Relaxed structures from a DFT study of a single Cu adatom on Cu(100) under 3% of biaxial compression

They can include metastable forms and reference structures, such as a clean host or a free molecule. Learned potentials proposed many of the starting structures, and made any amorphous part.

A clean slab (Cu80), relaxed in r2SCAN+rVV10 with the first 32 atoms held:
80
Lattice="9.7688 0 0 0 9.7688 0 0 0 22.6" pbc="T T F"
Cu 0 0 2
Cu 2.442 0 2
Cu 4.884 0 2
Cu 7.327 0 2
Cu 0 2.442 2
Cu 2.442 2.442 2
Cu 4.884 2.442 2
Cu 7.327 2.442 2
Cu 0 4.884 2
Cu 2.442 4.884 2
Cu 4.884 4.884 2
Cu 7.327 4.884 2
Cu 0 7.327 2
Cu 2.442 7.327 2
Cu 4.884 7.327 2
Cu 7.327 7.327 2
Cu 1.221 1.221 3.78
Cu 3.663 1.221 3.78
Cu 6.106 1.221 3.78
Cu 8.548 1.221 3.78
Cu 1.221 3.663 3.78
Cu 3.663 3.663 3.78
Cu 6.106 3.663 3.78
Cu 8.548 3.663 3.78
Cu 1.221 6.106 3.78
Cu 3.663 6.106 3.78
Cu 6.106 6.106 3.78
Cu 8.548 6.106 3.78
Cu 1.221 8.548 3.78
Cu 3.663 8.548 3.78
Cu 6.106 8.548 3.78
Cu 8.548 8.548 3.78
Cu 0 0 5.636
Cu 2.442 0 5.636
Cu 4.884 0 5.636
Cu 7.327 0 5.636
Cu 0 2.442 5.636
Cu 2.442 2.442 5.636
Cu 4.884 2.442 5.636
Cu 7.327 2.442 5.636
Cu 0 4.884 5.636
Cu 2.442 4.884 5.636
Cu 4.884 4.884 5.636
Cu 7.327 4.884 5.636
Cu 0 7.327 5.636
Cu 2.442 7.327 5.636
Cu 4.884 7.327 5.636
Cu 7.327 7.327 5.636
Cu 1.221 1.221 7.491
Cu 3.663 1.221 7.491
Cu 6.106 1.221 7.491
Cu 8.548 1.221 7.491
Cu 1.221 3.663 7.491
Cu 3.663 3.663 7.491
Cu 6.106 3.663 7.491
Cu 8.548 3.663 7.491
Cu 1.221 6.106 7.491
Cu 3.663 6.106 7.491
Cu 6.106 6.106 7.491
Cu 8.548 6.106 7.491
Cu 1.221 8.548 7.491
Cu 3.663 8.548 7.491
Cu 6.106 8.548 7.491
Cu 8.548 8.548 7.491
Cu 0 0 9.296
Cu 2.442 0 9.296
Cu 4.884 0 9.296
Cu 7.327 0 9.296
Cu 0 2.442 9.296
Cu 2.442 2.442 9.296
Cu 4.884 2.442 9.296
Cu 7.327 2.442 9.296
Cu 0 4.884 9.296
Cu 2.442 4.884 9.296
Cu 4.884 4.884 9.296
Cu 7.327 4.884 9.296
Cu 0 7.327 9.296
Cu 2.442 7.327 9.296
Cu 4.884 7.327 9.296
Cu 7.327 7.327 9.296

A clean slab (Cu80), relaxed in PBEsol with the first 32 atoms held:
80
Lattice="9.7776 0 0 0 9.7776 0 0 0 22.6203" pbc="T T F"
Cu 0 0 2.002
Cu 2.444 0 2.002
Cu 4.889 0 2.002
Cu 7.333 0 2.002
Cu 0 2.444 2.002
Cu 2.444 2.444 2.002
Cu 4.889 2.444 2.002
Cu 7.333 2.444 2.002
Cu 0 4.889 2.002
Cu 2.444 4.889 2.002
Cu 4.889 4.889 2.002
Cu 7.333 4.889 2.002
Cu 0 7.333 2.002
Cu 2.444 7.333 2.002
Cu 4.889 7.333 2.002
Cu 7.333 7.333 2.002
Cu 1.222 1.222 3.784
Cu 3.667 1.222 3.784
Cu 6.111 1.222 3.784
Cu 8.555 1.222 3.784
Cu 1.222 3.667 3.784
Cu 3.667 3.667 3.784
Cu 6.111 3.667 3.784
Cu 8.555 3.667 3.784
Cu 1.222 6.111 3.784
Cu 3.667 6.111 3.784
Cu 6.111 6.111 3.784
Cu 8.555 6.111 3.784
Cu 1.222 8.555 3.784
Cu 3.667 8.555 3.784
Cu 6.111 8.555 3.784
Cu 8.555 8.555 3.784
Cu 0 0 5.639
Cu 2.444 0 5.639
Cu 4.889 0 5.639
Cu 7.333 0 5.639
Cu 0 2.444 5.639
Cu 2.444 2.444 5.639
Cu 4.889 2.444 5.639
Cu 7.333 2.444 5.639
Cu 0 4.889 5.639
Cu 2.444 4.889 5.639
Cu 4.889 4.889 5.639
Cu 7.333 4.889 5.639
Cu 0 7.333 5.639
Cu 2.444 7.333 5.639
Cu 4.889 7.333 5.639
Cu 7.333 7.333 5.639
Cu 1.222 1.222 7.492
Cu 3.667 1.222 7.492
Cu 6.111 1.222 7.492
Cu 8.555 1.222 7.492
Cu 1.222 3.667 7.492
Cu 3.667 3.667 7.492
Cu 6.111 3.667 7.492
Cu 8.555 3.667 7.492
Cu 1.222 6.111 7.492
Cu 3.667 6.111 7.492
Cu 6.111 6.111 7.492
Cu 8.555 6.111 7.492
Cu 1.222 8.555 7.492
Cu 3.667 8.555 7.492
Cu 6.111 8.555 7.492
Cu 8.555 8.555 7.492
Cu 0 0 9.295
Cu 2.444 0 9.295
Cu 4.889 0 9.295
Cu 7.333 0 9.295
Cu 0 2.444 9.295
Cu 2.444 2.444 9.295
Cu 4.889 2.444 9.295
Cu 7.333 2.444 9.295
Cu 0 4.889 9.295
Cu 2.444 4.889 9.295
Cu 4.889 4.889 9.295
Cu 7.333 4.889 9.295
Cu 0 7.333 9.295
Cu 2.444 7.333 9.295
Cu 4.889 7.333 9.295
Cu 7.333 7.333 9.295

A clean slab (Cu80), relaxed in RPBE with the first 32 atoms held:
80
Lattice="10.0775 0 0 0 10.0775 0 0 0 23.3142" pbc="T T F"
Cu 0 0 2.063
Cu 2.519 0 2.063
Cu 5.039 0 2.063
Cu 7.558 0 2.063
Cu 0 2.519 2.063
Cu 2.519 2.519 2.063
Cu 5.039 2.519 2.063
Cu 7.558 2.519 2.063
Cu 0 5.039 2.063
Cu 2.519 5.039 2.063
Cu 5.039 5.039 2.063
Cu 7.558 5.039 2.063
Cu 0 7.558 2.063
Cu 2.519 7.558 2.063
Cu 5.039 7.558 2.063
Cu 7.558 7.558 2.063
Cu 1.26 1.26 3.9
Cu 3.779 1.26 3.9
Cu 6.298 1.26 3.9
Cu 8.818 1.26 3.9
Cu 1.26 3.779 3.9
Cu 3.779 3.779 3.9
Cu 6.298 3.779 3.9
Cu 8.818 3.779 3.9
Cu 1.26 6.298 3.9
Cu 3.779 6.298 3.9
Cu 6.298 6.298 3.9
Cu 8.818 6.298 3.9
Cu 1.26 8.818 3.9
Cu 3.779 8.818 3.9
Cu 6.298 8.818 3.9
Cu 8.818 8.818 3.9
Cu 0 0 5.809
Cu 2.519 0 5.809
Cu 5.039 0 5.809
Cu 7.558 0 5.809
Cu 0 2.519 5.809
Cu 2.519 2.519 5.809
Cu 5.039 2.519 5.809
Cu 7.558 2.519 5.809
Cu 0 5.039 5.809
Cu 2.519 5.039 5.809
Cu 5.039 5.039 5.809
Cu 7.558 5.039 5.809
Cu 0 7.558 5.809
Cu 2.519 7.558 5.809
Cu 5.039 7.558 5.809
Cu 7.558 7.558 5.809
Cu 1.26 1.26 7.717
Cu 3.779 1.26 7.717
Cu 6.298 1.26 7.717
Cu 8.818 1.26 7.717
Cu 1.26 3.779 7.717
Cu 3.779 3.779 7.717
Cu 6.298 3.779 7.717
Cu 8.818 3.779 7.717
Cu 1.26 6.298 7.717
Cu 3.779 6.298 7.717
Cu 6.298 6.298 7.717
Cu 8.818 6.298 7.717
Cu 1.26 8.818 7.717
Cu 3.779 8.818 7.717
Cu 6.298 8.818 7.717
Cu 8.818 8.818 7.717
Cu 0 0 9.57
Cu 2.519 0 9.57
Cu 5.039 0 9.57
Cu 7.558 0 9.57
Cu 0 2.519 9.57
Cu 2.519 2.519 9.57
Cu 5.039 2.519 9.57
Cu 7.558 2.519 9.57
Cu 0 5.039 9.57
Cu 2.519 5.039 9.57
Cu 5.039 5.039 9.57
Cu 7.558 5.039 9.57
Cu 0 7.558 9.57
Cu 2.519 7.558 9.57
Cu 5.039 7.558 9.57
Cu 7.558 7.558 9.57
